Relaxed structures: I4/mmm HfH2(101) on Fd-3m C(100)

4 cells of HfH2(101) on 6 of C(100), with [010] along [001]; the film is strained by +3.1% and −3.3% in the plane and +0.5% along its normal. The learned potential PET-MAD placed the film on the substrate, for up to three pairs of terminations. DFT then relaxed up to 6 Å on each side of the interface, with the rest of the substrate held and the rest of the film rigid, and the same atoms of each slab alone.

The strained slab of I4/mmm HfH2(101) alone (32 H and 16 Hf atoms), relaxed in r2SCAN+rVV10:
48
Lattice="2.5165 2.5165 0 -7.5494 7.5494 0 0 0 23.04" pbc="T T F"
H -0.881 2.099 6.605
H -1.511 5.244 6.605
H -4.656 5.873 6.605
H -5.285 9.019 6.605
Hf 0.966 2.767 7.481
Hf -2.179 3.396 7.481
Hf -2.808 6.542 7.481
Hf -5.954 7.171 7.481
H 0.238 0.979 8.093
H -0.391 4.124 8.093
H -3.536 4.753 8.093
H -4.165 7.899 8.093
H 0.777 2.957 9.448
H -2.369 3.586 9.448
H -2.998 6.732 9.448
H -6.143 7.361 9.448
Hf 0.047 1.171 10.169
Hf -0.582 4.316 10.169
Hf -3.727 4.945 10.168
Hf -4.356 8.091 10.169
H 1.848 1.886 10.851
H -1.297 2.515 10.851
H -1.927 5.661 10.851
H -5.072 6.29 10.851
H -0.141 1.36 12.19
H -0.77 4.506 12.19
H -3.916 5.135 12.19
H -4.545 8.28 12.19
Hf 1.664 2.071 12.864
Hf -1.482 2.7 12.864
Hf -2.111 5.846 12.864
Hf -5.256 6.475 12.864
H 0.326 3.412 13.601
H -2.82 4.041 13.601
H -3.449 7.186 13.601
H -6.595 7.816 13.601
H 1.519 2.215 14.939
H -1.626 2.844 14.939
H -2.255 5.99 14.939
H -5.401 6.619 14.939
Hf 0.167 3.571 15.62
Hf -2.979 4.2 15.62
Hf -3.608 7.346 15.62
Hf -6.754 7.975 15.62
H -0.514 1.734 16.444
H -1.143 4.88 16.444
H -4.289 5.509 16.444
H -4.918 8.655 16.444
